Relaxed point defects in CaCu (Cmcm)

Each is one defect in a periodic cell, named by the atoms that it adds and removes. Nearby atoms may have rearranged, and its site needn't be the most stable one. Unless it was free, the lattice is the bulk crystal's, which may come from another functional.

One Ca vacancy (Ca23Cu24), relaxed in r2SCAN:
47
Lattice="0 10.7406 0 6.2408 -5.3703 8.4468 0 -21.4813 -16.8936" pbc="T T T"
Cu 0 -16.531 -15.838
Ca 2.015 -17.691 -13.795
Ca 0 -12.139 -13.794
Cu 2.165 -20.862 -13.692
Cu 0 -15.448 -13.701
Ca 2.068 -14.582 -11.637
Cu 2.098 -11.361 -11.6
Ca 0 -9.232 -11.556
Cu 0 -6.013 -11.629
Cu 4.075 -15.492 -9.537
Cu 2.109 -10.149 -9.487
Ca 2.082 -6.889 -9.504
Cu 0 -4.773 -9.513
Ca 0 -1.526 -9.515
Ca 4.226 -12.32 -9.434
Ca 4.149 -19.914 -7.391
Cu 4.124 -16.649 -7.391
Ca 2.025 -14.585 -7.391
Cu 2.104 -11.382 -7.391
Ca 0 -9.243 -7.391
Cu 0 -6.006 -7.391
Ca 4.226 -12.32 -5.348
Cu 2.109 -10.149 -5.295
Ca 2.082 -6.889 -5.278
Cu 0 -4.773 -5.269
Ca 0 -1.526 -5.267
Cu 4.075 -15.492 -5.245
Ca 4.173 -9.212 -3.19
Cu 4.143 -5.991 -3.153
Cu 2.098 -0.621 -3.182
Ca 0 1.508 -3.226
Cu 0 4.728 -3.153
Ca 2.068 -3.842 -3.145
Ca 4.158 -1.519 -1.057
Cu 2.165 0.619 -1.09
Cu 0 6.033 -1.081
Cu 4.132 -4.779 -1.04
Ca 2.015 3.791 -0.987
Ca 0 9.342 -0.988
Ca 4.216 -9.214 1.056
Cu 4.137 -6.011 1.056
Ca 2.091 -3.803 1.056
Cu 2.116 -0.538 1.056
Cu 4.132 -4.779 3.152
Ca 4.158 -1.519 3.169
Ca 4.173 1.528 5.302
Cu 4.143 4.75 5.265

One Cu vacancy (Ca24Cu23), relaxed in r2SCAN:
47
Lattice="0 10.7406 0 6.2408 -5.3703 8.4468 0 -21.4813 -16.8936" pbc="T T T"
Ca 0 -20.053 -15.838
Cu 2.071 -20.865 -13.73
Ca 2.07 -17.622 -13.695
Ca 0 -12.273 -13.708
Cu 0 -15.404 -13.604
Ca 2.086 -14.587 -11.59
Cu 2.086 -11.352 -11.612
Ca 0 -9.222 -11.611
Cu 0 -6.008 -11.595
Cu 4.17 -15.495 -9.499
Ca 4.171 -12.252 -9.534
Cu 2.105 -10.128 -9.498
Ca 2.096 -6.911 -9.488
Cu 0 -4.76 -9.49
Ca 0 -1.51 -9.493
Ca 4.244 -19.992 -7.391
Cu 4.157 -16.757 -7.391
Ca 2.098 -14.581 -7.391
Cu 2.125 -11.354 -7.391
Ca 0 -9.23 -7.391
Cu 0 -5.993 -7.391
Cu 4.17 -15.495 -5.283
Cu 2.105 -10.128 -5.284
Ca 2.096 -6.911 -5.294
Cu 0 -4.76 -5.291
Ca 0 -1.51 -5.289
Ca 4.171 -12.252 -5.248
Cu 4.155 -5.982 -3.165
Ca 2.086 -3.846 -3.192
Cu 2.086 -0.612 -3.17
Ca 0 1.519 -3.171
Cu 0 4.732 -3.187
Ca 4.154 -9.216 -3.143
Cu 0 6.077 -1.178
Cu 4.136 -4.757 -1.051
Cu 2.071 0.616 -1.052
Ca 2.07 3.859 -1.087
Ca 0 9.208 -1.074
Ca 4.145 -1.541 -1.041
Ca 4.142 -9.211 1.056
Cu 4.115 -5.983 1.056
Cu 2.084 -0.646 1.056
Ca 1.997 6.86 1.056
Cu 4.136 -4.757 3.163
Ca 4.145 -1.541 3.153
Ca 4.154 1.524 5.254
Cu 4.155 4.759 5.277
